Relaxed structures from a DFT study of an adatom of W on free-standing monolayer WSi2N4

They can include metastable forms and reference structures, such as a clean host or a free molecule. Learned potentials proposed many of the starting structures, and made any amorphous part.

A slab (N144Si72W37, charge +1, net moment 5 μB), relaxed in rev-vdW-DF2:
253
Lattice="17.4433 0 0 -8.7216 15.1063 0 0 0 23" pbc="T T F"
N 1.455 0.839 6.919
N 4.361 0.84 6.923
N 7.268 0.84 6.924
N 10.175 0.84 6.923
N 13.081 0.839 6.918
N 15.99 0.839 6.917
N 0.001 3.358 6.918
N 2.908 3.357 6.923
N 5.815 3.357 6.925
N 8.721 3.357 6.925
N 11.628 3.358 6.923
N 14.536 3.358 6.918
N -1.454 5.876 6.92
N 1.454 5.875 6.923
N 4.361 5.875 6.925
N 7.268 5.875 6.925
N 10.175 5.875 6.925
N 13.082 5.875 6.923
N -2.907 8.393 6.923
N 0 8.393 6.923
N 2.908 8.392 6.924
N 5.815 8.392 6.925
N 8.721 8.392 6.925
N 11.628 8.392 6.924
N -4.361 10.91 6.923
N -1.454 10.91 6.923
N 1.453 10.91 6.923
N 4.361 10.91 6.923
N 7.268 10.909 6.923
N 10.175 10.91 6.923
N -5.813 13.427 6.92
N -2.907 13.428 6.923
N 0 13.428 6.923
N 2.906 13.427 6.92
N 5.814 13.427 6.918
N 8.722 13.427 6.919
Si 0.001 1.679 7.403
Si 2.908 1.679 7.41
Si 5.815 1.679 7.414
Si 8.721 1.679 7.414
Si 11.628 1.679 7.41
Si 14.535 1.679 7.403
Si -1.454 4.198 7.405
Si 1.455 4.197 7.41
Si 4.362 4.197 7.414
Si 7.268 4.197 7.415
Si 10.174 4.197 7.414
Si 13.081 4.197 7.41
Si -2.908 6.715 7.412
Si 0 6.715 7.412
Si 2.908 6.714 7.414
Si 5.815 6.714 7.415
Si 8.721 6.714 7.415
Si 11.628 6.714 7.414
Si -4.361 9.232 7.413
Si -1.454 9.232 7.413
Si 1.454 9.232 7.413
Si 4.361 9.231 7.414
Si 7.268 9.231 7.414
Si 10.175 9.231 7.414
Si -5.814 11.749 7.412
Si -2.907 11.749 7.413
Si 0 11.749 7.413
Si 2.907 11.749 7.412
Si 5.814 11.748 7.41
Si 8.722 11.748 7.41
Si -7.266 14.266 7.406
Si -4.36 14.267 7.412
Si -1.454 14.267 7.413
Si 1.453 14.267 7.411
Si 4.359 14.266 7.406
Si 7.268 14.266 7.403
N 0.002 1.68 9.152
N 2.907 1.68 9.159
N 5.814 1.68 9.162
N 8.722 1.68 9.162
N 11.629 1.68 9.159
N 14.534 1.68 9.152
N -1.454 4.198 9.154
N 1.455 4.195 9.159
N 4.361 4.196 9.162
N 7.268 4.197 9.162
N 10.175 4.196 9.162
N 13.081 4.195 9.159
N -2.908 6.714 9.159
N 0 6.714 9.159
N 2.908 6.713 9.162
N 5.815 6.714 9.162
N 8.721 6.714 9.162
N 11.628 6.713 9.162
N -4.361 9.231 9.161
N -1.454 9.232 9.16
N 1.454 9.231 9.161
N 4.362 9.232 9.162
N 7.268 9.232 9.162
N 10.174 9.232 9.162
N -5.815 11.749 9.16
N -2.907 11.75 9.16
N 0 11.75 9.16
N 2.908 11.749 9.159
N 5.816 11.749 9.159
N 8.72 11.749 9.159
N -7.267 14.266 9.154
N -4.361 14.268 9.16
N -1.454 14.268 9.161
N 1.454 14.268 9.159
N 4.359 14.266 9.154
N 7.268 14.265 9.152
W 0.002 -0.001 10.4
W 2.908 0 10.41
W 5.815 0 10.413
W 8.721 0 10.413
W 11.628 0 10.41
W 14.534 -0.001 10.399
W -1.454 2.52 10.399
W 1.454 2.518 10.411
W 4.361 2.518 10.414
W 7.268 2.518 10.415
W 10.175 2.518 10.414
W 13.082 2.518 10.411
W -2.908 5.036 10.41
W 0.001 5.036 10.41
W 2.908 5.036 10.414
W 5.815 5.036 10.415
W 8.722 5.036 10.415
W 11.629 5.036 10.414
W -4.361 7.553 10.413
W -1.454 7.553 10.412
W 1.454 7.553 10.413
W 4.361 7.553 10.415
W 7.268 7.553 10.415
W 10.175 7.553 10.415
W -5.815 10.071 10.413
W -2.907 10.071 10.413
W 0 10.071 10.413
W 2.907 10.071 10.413
W 5.815 10.071 10.414
W 8.722 10.071 10.414
W -7.268 12.588 10.41
W -4.361 12.589 10.412
W -1.454 12.589 10.413
W 1.454 12.589 10.412
W 4.361 12.588 10.41
W 7.268 12.588 10.411
N -0.016 1.669 11.658
N 2.904 1.677 11.667
N 5.814 1.678 11.667
N 8.722 1.678 11.667
N 11.632 1.677 11.667
N 14.552 1.669 11.658
N -1.454 4.192 11.66
N 1.451 4.195 11.667
N 4.36 4.196 11.668
N 7.268 4.196 11.668
N 10.176 4.196 11.668
N 13.085 4.195 11.667
N -2.907 6.713 11.665
N 0 6.713 11.665
N 2.907 6.714 11.668
N 5.814 6.714 11.669
N 8.722 6.714 11.668
N 11.629 6.714 11.667
N -4.361 9.232 11.666
N -1.454 9.231 11.666
N 1.454 9.232 11.666
N 4.361 9.232 11.667
N 7.268 9.233 11.668
N 10.175 9.232 11.667
N -2.908 11.75 11.666
N 0 11.75 11.666
N -5.816 11.751 11.665
N 2.908 11.751 11.665
N 5.814 11.753 11.667
N 8.722 11.753 11.667
N -7.272 14.269 11.66
N -4.362 14.268 11.665
N -1.454 14.267 11.666
N 1.455 14.268 11.665
N 4.364 14.269 11.66
N 7.268 14.286 11.658
Si 0.045 1.704 13.371
Si 2.922 1.683 13.408
Si 5.818 1.679 13.411
Si 8.718 1.679 13.411
Si 11.615 1.682 13.408
Si 14.491 1.704 13.371
Si -1.454 4.206 13.396
Si 1.464 4.207 13.408
Si 4.365 4.199 13.412
Si 7.268 4.197 13.413
Si 10.171 4.199 13.412
Si 13.072 4.207 13.408
Si -2.908 6.718 13.408
Si 0.001 6.718 13.408
Si 2.91 6.717 13.411
Si 5.815 6.714 13.413
Si 8.721 6.714 13.413
Si 11.626 6.717 13.411
Si -4.36 9.232 13.41
Si -1.454 9.233 13.409
Si 1.453 9.232 13.41
Si 4.36 9.228 13.411
Si 7.268 9.226 13.412
Si 10.176 9.228 13.411
Si -5.812 11.747 13.408
Si -2.906 11.749 13.409
Si -0.001 11.749 13.409
Si 2.904 11.747 13.408
Si 5.811 11.735 13.408
Si 8.725 11.735 13.408
Si 7.268 14.216 13.371
Si -7.26 14.262 13.397
Si -4.357 14.266 13.408
Si -1.454 14.267 13.41
Si 1.45 14.266 13.408
Si 4.352 14.262 13.396
N 1.454 0.839 13.908
N 4.363 0.838 13.908
N 7.268 0.839 13.907
N 10.173 0.838 13.908
N 13.082 0.839 13.908
N 0 3.357 13.908
N 2.908 3.358 13.909
N 5.815 3.357 13.908
N 8.721 3.357 13.908
N 11.628 3.357 13.909
N 14.536 3.357 13.908
N -1.454 5.873 13.905
N 1.454 5.877 13.908
N 4.361 5.875 13.908
N 7.268 5.875 13.908
N 10.175 5.875 13.908
N 13.082 5.877 13.908
N -2.907 8.393 13.905
N 0 8.393 13.905
N 2.906 8.393 13.907
N 5.814 8.392 13.908
N 8.722 8.392 13.908
N 11.63 8.393 13.907
N -4.361 10.911 13.905
N -1.454 10.91 13.905
N 1.453 10.911 13.905
N 4.359 10.909 13.908
N 7.268 10.909 13.909
N 10.177 10.909 13.908
N -5.816 13.429 13.905
N -2.907 13.428 13.905
N 0 13.428 13.905
N 2.909 13.429 13.905
N 5.814 13.428 13.908
N 8.722 13.428 13.908
N 15.989 0.839 13.962
W 15.989 0.849 16.083

A slab (N144Si72W37, net moment 6 μB), relaxed in r2SCAN+rVV10:
253
Lattice="17.354 0 0 -8.677 15.029 0 0 0 23" pbc="T T F"
N 1.446 0.835 6.698
N 4.338 0.835 6.697
N 7.231 0.835 6.697
N 10.123 0.835 6.697
N 13.016 0.835 6.697
N 15.908 0.835 6.697
N 0 3.34 6.697
N 2.892 3.34 6.697
N 5.785 3.34 6.697
N 8.677 3.34 6.697
N 11.569 3.34 6.697
N 14.462 3.34 6.697
N -1.446 5.845 6.697
N 1.446 5.845 6.697
N 4.338 5.845 6.697
N 7.231 5.845 6.697
N 10.123 5.845 6.697
N 13.016 5.845 6.697
N -2.892 8.35 6.697
N 0 8.35 6.697
N 2.892 8.35 6.697
N 5.785 8.35 6.697
N 8.677 8.35 6.697
N 11.569 8.35 6.697
N -4.339 10.855 6.697
N -1.446 10.855 6.697
N 1.446 10.855 6.697
N 4.339 10.855 6.697
N 7.231 10.855 6.697
N 10.123 10.855 6.697
N -5.785 13.359 6.697
N -2.892 13.359 6.697
N 0 13.359 6.697
N 2.892 13.359 6.697
N 5.785 13.359 6.697
N 8.677 13.359 6.697
Si 0 1.67 7.19
Si 2.892 1.67 7.19
Si 5.785 1.67 7.19
Si 8.677 1.67 7.19
Si 11.569 1.67 7.19
Si 14.462 1.67 7.19
Si -1.446 4.175 7.19
Si 1.446 4.175 7.19
Si 4.339 4.175 7.19
Si 7.231 4.175 7.19
Si 10.123 4.175 7.19
Si 13.015 4.175 7.19
Si -2.892 6.68 7.19
Si 0 6.68 7.19
Si 2.892 6.68 7.19
Si 5.785 6.68 7.19
Si 8.677 6.68 7.19
Si 11.569 6.68 7.19
Si -4.339 9.185 7.19
Si -1.446 9.185 7.19
Si 1.446 9.185 7.19
Si 4.338 9.185 7.19
Si 7.231 9.185 7.19
Si 10.123 9.185 7.19
Si -5.785 11.689 7.19
Si -2.892 11.689 7.19
Si 0 11.689 7.19
Si 2.892 11.689 7.19
Si 5.785 11.689 7.19
Si 8.677 11.689 7.19
Si -7.231 14.194 7.19
Si -4.339 14.194 7.19
Si -1.446 14.194 7.19
Si 1.446 14.194 7.19
Si 4.338 14.194 7.19
Si 7.231 14.194 7.19
N 0 1.67 8.925
N 2.892 1.67 8.925
N 5.785 1.67 8.924
N 8.677 1.67 8.924
N 11.569 1.67 8.924
N 14.462 1.67 8.924
N -1.446 4.175 8.924
N 1.446 4.175 8.924
N 4.339 4.175 8.924
N 7.231 4.175 8.924
N 10.123 4.175 8.924
N 13.015 4.175 8.924
N -2.892 6.68 8.924
N 0 6.68 8.924
N 2.892 6.68 8.924
N 5.785 6.68 8.924
N 8.677 6.68 8.924
N 11.569 6.68 8.924
N -4.339 9.185 8.924
N -1.446 9.185 8.924
N 1.446 9.185 8.924
N 4.338 9.185 8.924
N 7.231 9.185 8.924
N 10.123 9.185 8.924
N -5.785 11.689 8.924
N -2.892 11.689 8.924
N 0 11.689 8.924
N 2.892 11.689 8.924
N 5.785 11.689 8.924
N 8.677 11.689 8.924
N -7.231 14.194 8.925
N -4.339 14.194 8.924
N -1.446 14.194 8.924
N 1.446 14.194 8.924
N 4.339 14.194 8.924
N 7.231 14.194 8.924
W 0 0 10.175
W 2.892 0 10.175
W 5.785 0 10.175
W 8.677 0 10.175
W 11.569 0 10.175
W 14.462 0 10.175
W -1.446 2.505 10.175
W 1.446 2.505 10.175
W 4.339 2.505 10.175
W 7.231 2.505 10.175
W 10.123 2.505 10.175
W 13.015 2.505 10.175
W -2.893 5.01 10.175
W 0 5.01 10.175
W 2.892 5.01 10.175
W 5.785 5.01 10.175
W 8.677 5.01 10.175
W 11.569 5.01 10.175
W -4.339 7.515 10.175
W -1.446 7.515 10.175
W 1.446 7.515 10.175
W 4.339 7.515 10.175
W 7.231 7.515 10.175
W 10.123 7.515 10.175
W -5.785 10.019 10.175
W -2.892 10.02 10.175
W 0 10.02 10.175
W 2.892 10.02 10.175
W 5.785 10.02 10.175
W 8.677 10.019 10.175
W -7.231 12.524 10.175
W -4.339 12.524 10.175
W -1.446 12.524 10.175
W 1.446 12.524 10.175
W 4.338 12.524 10.175
W 7.231 12.524 10.175
N 0.002 1.669 11.427
N 2.891 1.669 11.427
N 5.785 1.67 11.426
N 8.677 1.67 11.425
N 11.569 1.67 11.425
N 14.461 1.67 11.426
N -1.447 4.175 11.426
N 1.446 4.175 11.425
N 4.339 4.175 11.426
N 7.231 4.175 11.425
N 10.123 4.175 11.425
N 13.015 4.175 11.425
N -2.893 6.68 11.425
N 0 6.68 11.426
N 2.892 6.68 11.426
N 5.785 6.68 11.425
N 8.677 6.68 11.425
N 11.569 6.68 11.425
N -4.339 9.184 11.425
N -1.446 9.185 11.425
N 1.446 9.185 11.426
N 4.339 9.185 11.425
N 7.231 9.184 11.425
N 10.123 9.184 11.425
N -5.785 11.689 11.426
N -2.892 11.689 11.426
N 0 11.689 11.426
N 2.892 11.689 11.426
N 5.785 11.689 11.426
N 8.677 11.689 11.426
N -7.231 14.196 11.427
N -4.338 14.194 11.425
N -1.446 14.194 11.426
N 1.446 14.194 11.425
N 4.338 14.194 11.426
N 7.231 14.194 11.425
Si -0.009 1.676 13.159
Si 2.902 1.676 13.159
Si 5.788 1.671 13.16
Si 8.678 1.67 13.16
Si 11.569 1.67 13.16
Si 14.459 1.671 13.16
Si -1.448 4.177 13.16
Si 1.446 4.177 13.159
Si 4.34 4.177 13.16
Si 7.231 4.175 13.16
Si 10.123 4.175 13.16
Si 13.015 4.175 13.16
Si -2.893 6.68 13.16
Si 0 6.68 13.16
Si 2.892 6.68 13.16
Si 5.785 6.68 13.16
Si 8.677 6.68 13.16
Si 11.569 6.68 13.16
Si -4.338 9.184 13.16
Si -1.446 9.185 13.16
Si 1.446 9.185 13.16
Si 4.338 9.185 13.16
Si 7.231 9.184 13.16
Si 10.123 9.184 13.16
Si -5.784 11.687 13.16
Si -2.892 11.689 13.16
Si 0 11.689 13.16
Si 2.892 11.689 13.16
Si 5.784 11.689 13.16
Si 8.676 11.687 13.16
Si -7.231 14.184 13.159
Si -4.337 14.193 13.159
Si -1.446 14.194 13.16
Si 1.446 14.194 13.16
Si 4.338 14.194 13.16
Si 7.229 14.193 13.159
N 1.446 0.835 13.654
N 4.341 0.834 13.652
N 7.232 0.835 13.653
N 10.123 0.835 13.652
N 13.014 0.835 13.653
N 15.905 0.835 13.651
N -0.001 3.343 13.651
N 2.893 3.343 13.652
N 5.785 3.34 13.652
N 8.677 3.34 13.652
N 11.569 3.34 13.652
N 14.461 3.34 13.652
N -1.447 5.846 13.653
N 1.446 5.846 13.653
N 4.339 5.846 13.653
N 7.231 5.845 13.652
N 10.123 5.845 13.652
N 13.015 5.845 13.652
N -2.892 8.35 13.652
N 0 8.35 13.652
N 2.892 8.35 13.652
N 5.785 8.35 13.652
N 8.677 8.349 13.652
N 11.569 8.349 13.652
N -4.338 10.854 13.653
N -1.446 10.854 13.652
N 1.446 10.855 13.652
N 4.338 10.854 13.652
N 7.23 10.854 13.653
N 10.123 10.854 13.652
N -5.783 13.357 13.652
N -2.892 13.359 13.653
N 0 13.359 13.652
N 2.892 13.359 13.652
N 5.784 13.359 13.653
N 8.675 13.357 13.652
W 1.452 0.807 16.303

A slab (N144Si72W37, net moment 6 μB), relaxed in rev-vdW-DF2:
253
Lattice="17.4433 0 0 -8.7216 15.1063 0 0 0 23" pbc="T T F"
N 1.454 0.839 6.701
N 4.361 0.839 6.7
N 7.268 0.839 6.7
N 10.175 0.839 6.7
N 13.083 0.839 6.7
N 15.99 0.839 6.7
N 0 3.357 6.7
N 2.907 3.357 6.7
N 5.814 3.357 6.7
N 8.722 3.357 6.7
N 11.629 3.357 6.7
N 14.536 3.357 6.7
N -1.454 5.875 6.7
N 1.454 5.875 6.7
N 4.361 5.875 6.7
N 7.268 5.875 6.7
N 10.175 5.875 6.7
N 13.082 5.875 6.7
N -2.907 8.392 6.7
N 0 8.392 6.7
N 2.907 8.392 6.7
N 5.814 8.392 6.7
N 8.722 8.393 6.7
N 11.629 8.393 6.7
N -4.361 10.91 6.7
N -1.454 10.91 6.7
N 1.454 10.91 6.7
N 4.361 10.91 6.7
N 7.268 10.91 6.7
N 10.175 10.91 6.7
N -5.815 13.428 6.7
N -2.907 13.428 6.7
N 0 13.428 6.7
N 2.907 13.428 6.7
N 5.814 13.428 6.7
N 8.722 13.428 6.7
Si 0 1.679 7.198
Si 2.907 1.679 7.198
Si 5.814 1.679 7.197
Si 8.722 1.679 7.197
Si 11.629 1.679 7.197
Si 14.536 1.679 7.197
Si -1.454 4.196 7.197
Si 1.454 4.196 7.197
Si 4.361 4.196 7.197
Si 7.268 4.196 7.197
Si 10.175 4.196 7.197
Si 13.082 4.196 7.197
Si -2.907 6.714 7.197
Si 0 6.714 7.197
Si 2.907 6.714 7.197
Si 5.814 6.714 7.197
Si 8.722 6.714 7.197
Si 11.629 6.714 7.197
Si -4.361 9.232 7.197
Si -1.454 9.232 7.197
Si 1.454 9.232 7.197
Si 4.361 9.232 7.197
Si 7.268 9.232 7.197
Si 10.175 9.232 7.197
Si -5.814 11.749 7.197
Si -2.907 11.749 7.197
Si 0 11.749 7.197
Si 2.907 11.749 7.197
Si 5.814 11.749 7.197
Si 8.722 11.749 7.197
Si -7.268 14.267 7.198
Si -4.361 14.267 7.197
Si -1.454 14.267 7.197
Si 1.454 14.267 7.197
Si 4.361 14.267 7.197
Si 7.268 14.267 7.197
N 0 1.679 8.942
N 2.907 1.679 8.941
N 5.814 1.679 8.941
N 8.722 1.679 8.941
N 11.629 1.679 8.941
N 14.536 1.679 8.941
N -1.454 4.196 8.941
N 1.454 4.196 8.941
N 4.361 4.196 8.941
N 7.268 4.196 8.941
N 10.175 4.196 8.941
N 13.082 4.196 8.941
N -2.907 6.714 8.941
N 0 6.714 8.941
N 2.907 6.714 8.941
N 5.814 6.714 8.941
N 8.722 6.714 8.941
N 11.629 6.714 8.941
N -4.361 9.232 8.941
N -1.454 9.232 8.941
N 1.454 9.232 8.941
N 4.361 9.232 8.941
N 7.268 9.232 8.941
N 10.175 9.232 8.941
N -5.815 11.749 8.941
N -2.907 11.749 8.941
N 0 11.749 8.941
N 2.907 11.749 8.941
N 5.814 11.749 8.941
N 8.722 11.749 8.941
N -7.268 14.267 8.941
N -4.361 14.267 8.941
N -1.454 14.267 8.941
N 1.454 14.267 8.941
N 4.361 14.267 8.941
N 7.268 14.267 8.941
W 0 0 10.194
W 2.907 0 10.194
W 5.814 0 10.194
W 8.722 0 10.194
W 11.629 0 10.194
W 14.536 0 10.194
W -1.454 2.518 10.194
W 1.454 2.518 10.194
W 4.361 2.518 10.194
W 7.268 2.518 10.194
W 10.175 2.518 10.194
W 13.082 2.518 10.194
W -2.907 5.036 10.194
W 0 5.036 10.194
W 2.907 5.036 10.194
W 5.815 5.036 10.194
W 8.722 5.036 10.194
W 11.629 5.036 10.194
W -4.361 7.553 10.194
W -1.454 7.553 10.194
W 1.454 7.553 10.194
W 4.361 7.553 10.194
W 7.268 7.553 10.194
W 10.175 7.553 10.194
W -5.814 10.071 10.194
W -2.907 10.071 10.194
W 0 10.071 10.194
W 2.907 10.071 10.194
W 5.814 10.071 10.194
W 8.722 10.071 10.194
W -7.268 12.589 10.194
W -4.361 12.588 10.194
W -1.454 12.589 10.194
W 1.454 12.589 10.194
W 4.361 12.589 10.194
W 7.268 12.588 10.194
N 0.002 1.677 11.449
N 2.905 1.677 11.449
N 5.815 1.679 11.447
N 8.722 1.679 11.447
N 11.629 1.679 11.447
N 14.536 1.679 11.447
N -1.454 4.197 11.447
N 1.454 4.196 11.447
N 4.361 4.197 11.447
N 7.268 4.196 11.447
N 10.175 4.196 11.446
N 13.082 4.196 11.447
N -2.907 6.714 11.447
N 0 6.714 11.447
N 2.907 6.714 11.447
N 5.815 6.714 11.447
N 8.722 6.714 11.446
N 11.629 6.714 11.446
N -4.361 9.232 11.447
N -1.454 9.232 11.447
N 1.454 9.232 11.447
N 4.361 9.232 11.447
N 7.268 9.232 11.447
N 10.175 9.232 11.447
N -5.814 11.749 11.447
N -2.907 11.749 11.447
N 0 11.749 11.447
N 2.907 11.749 11.447
N 5.815 11.749 11.447
N 8.721 11.749 11.447
N -7.268 14.27 11.449
N -4.361 14.267 11.447
N -1.454 14.267 11.447
N 1.454 14.267 11.447
N 4.361 14.267 11.447
N 7.268 14.267 11.446
Si -0.01 1.684 13.191
Si 2.917 1.684 13.19
Si 5.818 1.679 13.191
Si 8.722 1.679 13.191
Si 11.628 1.679 13.191
Si 14.533 1.679 13.191
Si -1.456 4.199 13.191
Si 1.454 4.199 13.189
Si 4.363 4.199 13.191
Si 7.269 4.197 13.191
Si 10.175 4.196 13.19
Si 13.082 4.197 13.191
Si -2.908 6.715 13.191
Si 0 6.715 13.191
Si 2.907 6.715 13.191
Si 5.815 6.715 13.191
Si 8.722 6.714 13.19
Si 11.629 6.714 13.19
Si -4.361 9.231 13.191
Si -1.454 9.232 13.191
Si 1.454 9.232 13.191
Si 4.361 9.232 13.191
Si 7.268 9.231 13.19
Si 10.175 9.231 13.19
Si -5.813 11.746 13.191
Si -2.907 11.749 13.191
Si 0 11.749 13.191
Si 2.907 11.749 13.191
Si 5.814 11.749 13.191
Si 8.72 11.746 13.191
Si -7.268 14.256 13.19
Si -4.359 14.266 13.189
Si -1.453 14.267 13.191
Si 1.454 14.267 13.191
Si 4.36 14.267 13.191
Si 7.266 14.266 13.189
N 1.454 0.839 13.696
N 4.364 0.838 13.688
N 7.27 0.839 13.688
N 10.175 0.839 13.687
N 13.081 0.839 13.688
N 15.986 0.838 13.687
N -0.001 3.361 13.687
N 2.908 3.36 13.687
N 5.815 3.357 13.688
N 8.722 3.357 13.687
N 11.629 3.357 13.687
N 14.535 3.357 13.688
N -1.454 5.876 13.688
N 1.454 5.876 13.688
N 4.361 5.876 13.688
N 7.268 5.875 13.687
N 10.175 5.875 13.687
N 13.082 5.875 13.687
N -2.907 8.393 13.687
N 0 8.393 13.687
N 2.907 8.393 13.687
N 5.814 8.393 13.687
N 8.722 8.392 13.687
N 11.629 8.392 13.687
N -4.36 10.909 13.688
N -1.453 10.91 13.687
N 1.454 10.91 13.687
N 4.36 10.91 13.687
N 7.267 10.909 13.688
N 10.175 10.909 13.687
N -5.812 13.426 13.688
N -2.907 13.427 13.688
N 0 13.428 13.687
N 2.907 13.428 13.687
N 5.814 13.427 13.688
N 8.719 13.426 13.687
W 1.437 0.876 16.3

A slab (N144Si72W37, charge -1, net moment 5 μB), relaxed in rev-vdW-DF2:
253
Lattice="17.4433 0 0 -8.7216 15.1063 0 0 0 23" pbc="T T F"
N 15.99 0.845 6.449
N 5.809 13.425 6.449
N 8.727 13.425 6.449
N 1.454 0.84 6.468
N 4.361 0.839 6.47
N 7.268 0.84 6.471
N 10.175 0.839 6.47
N 13.082 0.84 6.468
N 0 3.359 6.467
N 2.907 3.357 6.47
N 5.815 3.357 6.471
N 8.722 3.357 6.471
N 11.629 3.357 6.47
N 14.536 3.359 6.467
N -1.454 5.876 6.468
N 1.454 5.875 6.469
N 4.361 5.875 6.471
N 7.268 5.875 6.471
N 10.175 5.875 6.471
N 13.082 5.875 6.469
N -2.907 8.393 6.469
N 0 8.393 6.469
N 2.907 8.392 6.469
N 5.815 8.392 6.47
N 8.722 8.392 6.47
N 11.629 8.392 6.469
N -4.36 10.91 6.468
N -1.454 10.91 6.469
N 1.453 10.91 6.468
N 4.36 10.909 6.467
N 7.268 10.91 6.468
N 10.177 10.909 6.467
N -5.813 13.427 6.467
N -2.907 13.428 6.469
N 0 13.428 6.469
N 2.906 13.427 6.467
Si 7.268 14.267 6.942
Si -0.002 1.677 6.975
Si 2.905 1.677 6.975
Si 5.813 1.678 6.974
Si 8.723 1.678 6.974
Si 11.631 1.677 6.975
Si 14.538 1.677 6.974
Si -1.454 4.195 6.972
Si 1.452 4.195 6.973
Si 4.36 4.196 6.974
Si 7.268 4.196 6.974
Si 10.176 4.196 6.974
Si 13.084 4.195 6.973
Si -2.907 6.714 6.972
Si 0 6.714 6.972
Si 2.907 6.714 6.973
Si 5.814 6.715 6.974
Si 8.722 6.715 6.974
Si 11.629 6.714 6.973
Si -4.361 9.232 6.972
Si -1.454 9.232 6.972
Si 1.454 9.232 6.972
Si 4.361 9.234 6.973
Si 7.268 9.234 6.975
Si 10.175 9.234 6.973
Si -5.815 11.75 6.972
Si -2.908 11.749 6.972
Si 0 11.749 6.972
Si 2.908 11.75 6.972
Si 5.815 11.752 6.974
Si 8.722 11.752 6.974
Si -7.27 14.266 6.975
Si -4.362 14.266 6.973
Si -1.454 14.267 6.973
Si 1.455 14.266 6.973
Si 4.363 14.266 6.974
N -0.003 1.68 8.711
N 2.907 1.678 8.715
N 5.814 1.679 8.715
N 8.722 1.679 8.715
N 11.629 1.678 8.715
N 14.539 1.68 8.711
N -1.454 4.198 8.712
N 1.453 4.196 8.714
N 4.361 4.196 8.715
N 7.268 4.196 8.716
N 10.175 4.196 8.715
N 13.083 4.196 8.714
N -2.907 6.715 8.713
N 0 6.715 8.714
N 2.907 6.714 8.714
N 5.815 6.714 8.715
N 8.721 6.714 8.715
N 11.629 6.714 8.714
N -4.36 9.232 8.713
N -1.454 9.232 8.713
N 1.453 9.232 8.713
N 4.361 9.232 8.714
N 7.268 9.232 8.715
N 10.175 9.232 8.714
N -5.813 11.749 8.712
N -2.907 11.749 8.713
N 0 11.749 8.713
N 2.906 11.749 8.712
N 5.812 11.752 8.711
N 8.724 11.752 8.711
N -7.268 14.264 8.711
N -4.362 14.267 8.714
N -1.454 14.267 8.714
N 1.454 14.267 8.714
N 4.361 14.264 8.711
N 7.268 14.267 8.671
W 2.902 -0.001 9.968
W 5.813 -0.001 9.967
W 8.723 -0.001 9.967
W 11.634 -0.001 9.968
W -1.454 2.516 9.966
W 1.45 2.514 9.968
W 4.359 2.517 9.969
W 7.268 2.517 9.969
W 10.177 2.517 9.969
W 13.086 2.514 9.968
W -2.907 5.035 9.967
W 0 5.035 9.967
W 2.906 5.035 9.967
W 5.814 5.036 9.969
W 8.722 5.036 9.968
W 11.63 5.035 9.967
W -4.361 7.553 9.967
W -1.454 7.553 9.967
W 1.453 7.553 9.967
W 4.361 7.555 9.967
W 7.268 7.556 9.969
W 10.175 7.555 9.967
W -5.815 10.072 9.967
W -2.907 10.071 9.967
W 0 10.071 9.967
W 2.908 10.072 9.967
W 5.816 10.076 9.968
W 8.72 10.076 9.968
W -7.27 12.59 9.966
W -4.362 12.589 9.967
W -1.454 12.588 9.967
W 1.455 12.589 9.967
W 4.363 12.59 9.966
W 7.268 12.619 9.961
W 5.841 15.091 9.961
W 8.696 15.091 9.961
N -0.011 1.668 11.222
N 2.904 1.677 11.222
N 5.814 1.678 11.221
N 8.722 1.678 11.221
N 11.632 1.677 11.222
N 14.547 1.668 11.222
N -1.454 4.198 11.219
N 1.454 4.196 11.219
N 4.36 4.196 11.221
N 7.268 4.196 11.221
N 10.176 4.196 11.221
N 13.083 4.196 11.219
N -2.907 6.714 11.22
N 0 6.714 11.22
N 2.907 6.714 11.22
N 5.814 6.715 11.221
N 8.722 6.715 11.221
N 11.629 6.714 11.22
N -4.36 9.232 11.22
N -1.454 9.232 11.22
N 1.453 9.232 11.22
N 4.361 9.232 11.219
N 7.268 9.236 11.222
N 10.175 9.232 11.219
N -5.813 11.749 11.219
N -2.907 11.749 11.22
N 0 11.749 11.22
N 2.906 11.749 11.219
N 5.818 11.764 11.222
N 8.718 11.764 11.222
N -7.282 14.263 11.222
N -4.361 14.267 11.219
N -1.454 14.267 11.22
N 1.454 14.267 11.219
N 4.375 14.263 11.222
N 7.268 14.267 11.155
Si -0.016 1.656 12.959
Si 2.898 1.673 12.964
Si 5.812 1.677 12.963
Si 8.725 1.677 12.963
Si 11.638 1.673 12.964
Si 14.553 1.656 12.959
Si -1.454 4.188 12.962
Si 1.448 4.191 12.961
Si 4.358 4.195 12.963
Si 7.268 4.196 12.963
Si 10.178 4.195 12.963
Si 13.088 4.191 12.961
Si -2.907 6.712 12.962
Si 0 6.712 12.963
Si 2.906 6.715 12.962
Si 5.814 6.717 12.963
Si 8.722 6.717 12.963
Si 11.63 6.714 12.962
Si -4.362 9.233 12.962
Si -1.454 9.232 12.962
Si 1.455 9.233 12.962
Si 4.363 9.239 12.961
Si 7.268 9.242 12.964
Si 10.173 9.239 12.961
Si -5.821 11.753 12.962
Si -2.909 11.75 12.962
Si 0.002 11.75 12.962
Si 2.914 11.753 12.962
Si 5.826 11.775 12.959
Si 8.71 11.775 12.959
Si -7.296 14.264 12.959
Si -4.368 14.265 12.961
Si -1.454 14.266 12.962
Si 1.461 14.265 12.961
Si 4.389 14.264 12.959
N 1.447 0.836 13.47
N 4.358 0.839 13.465
N 7.268 0.839 13.465
N 10.178 0.839 13.465
N 13.089 0.836 13.47
N 15.99 0.868 13.538
N 0.001 3.352 13.457
N 2.906 3.355 13.465
N 5.814 3.357 13.465
N 8.722 3.357 13.465
N 11.631 3.355 13.465
N 14.535 3.352 13.457
N -1.454 5.873 13.464
N 1.454 5.874 13.464
N 4.361 5.875 13.465
N 7.268 5.875 13.465
N 10.175 5.875 13.465
N 13.082 5.874 13.464
N -2.908 8.392 13.464
N 0 8.392 13.464
N 2.908 8.393 13.464
N 5.815 8.395 13.465
N 8.721 8.395 13.464
N 11.628 8.393 13.464
N -4.363 10.911 13.464
N -1.454 10.911 13.464
N 1.455 10.911 13.464
N 4.366 10.912 13.457
N 7.268 10.918 13.47
N 10.171 10.912 13.457
N -5.818 13.431 13.457
N -2.908 13.429 13.464
N 0.001 13.429 13.464
N 2.911 13.431 13.457
N 5.79 13.414 13.537
N 8.746 13.414 13.538
Si 7.268 14.267 14.055
W 7.272 14.271 16.551
